Relaxed surfaces of BeNi3Pt8 (P-3m1)

Miller indices refer to the conventional cell with roughly a = 5.4 Å, c = 6.5 Å. A slab's termination, or an adsorbate's site, needn't be the most stable one. Unless it was free, the lattice is the bulk crystal's, which may come from another functional.

A (0001) slab (2 Be, 6 Ni and 16 Pt atoms), relaxed in r2SCAN:
24
Lattice="5.4716 0 0 -2.7358 4.7385 0 0 0 24.7436" pbc="T T F"
Pt 0 3.159 7.137
Pt 1.353 0.781 7.193
Pt 4.119 0.781 7.193
Pt 2.736 3.176 7.193
Be 0 0 9.13
Ni 2.736 0.002 9.158
Ni 1.369 2.368 9.158
Ni 4.102 2.368 9.158
Pt 0 1.566 11.133
Pt -1.379 3.955 11.133
Pt 1.379 3.955 11.133
Pt 2.736 1.58 11.189
Pt 1.356 0.783 13.611
Pt 4.115 0.783 13.611
Pt 0 3.159 13.555
Pt 2.736 3.172 13.611
Be 0 0 15.614
Ni -1.367 2.37 15.586
Ni 1.367 2.37 15.586
Ni 0 4.737 15.586
Pt 0 1.562 17.551
Pt 2.736 1.58 17.607
Pt -1.383 3.957 17.551
Pt 1.383 3.957 17.551

A (0001) slab with F added as an adsorbate (6 Be, 1 F, 18 Ni and 48 Pt atoms), relaxed in r2SCAN with the first 36 atoms held:
73
Lattice="0 9.477 0 -8.2074 4.7385 0 0 0 24.7436" pbc="T T F"
Pt -1.353 0.781 5.943
Pt -5.472 3.159 5.887
Pt -2.736 3.176 5.943
Pt 0 3.159 5.887
Pt -6.854 5.52 5.943
Pt -4.089 5.52 5.943
Pt -1.383 5.52 5.943
Pt -5.472 7.915 5.943
Pt -2.736 7.898 5.887
Pt 0 7.915 5.943
Pt -6.825 10.258 5.943
Pt -4.119 10.258 5.943
Be 0 0 7.88
Ni -4.102 2.368 7.908
Ni -1.369 2.368 7.908
Ni -5.472 4.74 7.908
Be -2.736 4.739 7.88
Ni 0 4.74 7.908
Ni -6.838 7.107 7.908
Ni -4.105 7.107 7.908
Ni -1.367 7.107 7.908
Be -5.472 9.477 7.88
Ni -2.736 9.479 7.908
Ni -6.841 11.846 7.908
Pt -2.736 1.58 9.939
Pt 0 1.566 9.883
Pt -6.851 3.955 9.883
Pt -4.092 3.955 9.883
Pt -1.379 3.955 9.883
Pt -5.472 6.318 9.939
Pt -2.736 6.305 9.883
Pt 0 6.318 9.939
Pt -6.828 8.694 9.883
Pt -4.115 8.694 9.883
Pt -1.356 8.694 9.883
Pt -5.472 11.043 9.883
Pt -5.468 3.157 12.31
Pt -0.004 3.157 12.311
Pt -2.736 7.902 12.311
Pt -1.355 0.783 12.353
Pt -2.736 3.174 12.353
Pt -6.849 5.52 12.367
Pt -4.091 5.524 12.367
Pt -1.38 5.524 12.367
Pt -5.474 7.91 12.367
Pt -6.83 10.258 12.367
Pt -4.116 10.26 12.353
Pt -8.205 12.649 12.367
Ni -4.061 2.345 14.347
Ni -1.41 2.346 14.347
Ni -5.467 4.732 14.339
Ni -0.005 4.731 14.339
Ni -6.848 7.107 14.339
Ni -4.1 7.115 14.339
Ni -1.372 7.116 14.339
Ni -2.737 9.526 14.347
Ni -6.831 11.846 14.339
Be -0.013 0.007 14.354
Be -2.736 4.726 14.353
Be -5.461 9.483 14.353
Pt -6.853 3.956 16.305
Pt -4.091 3.965 16.297
Pt -1.379 3.965 16.298
Pt -8.2 6.3 16.298
Pt -2.736 6.303 16.305
Pt -6.826 8.695 16.305
Pt -4.123 8.689 16.298
Pt -1.348 8.69 16.298
Pt -5.479 11.038 16.297
Pt -2.735 1.579 16.41
Pt -5.471 6.318 16.359
Pt 0 6.318 16.359
F -2.737 1.58 18.428
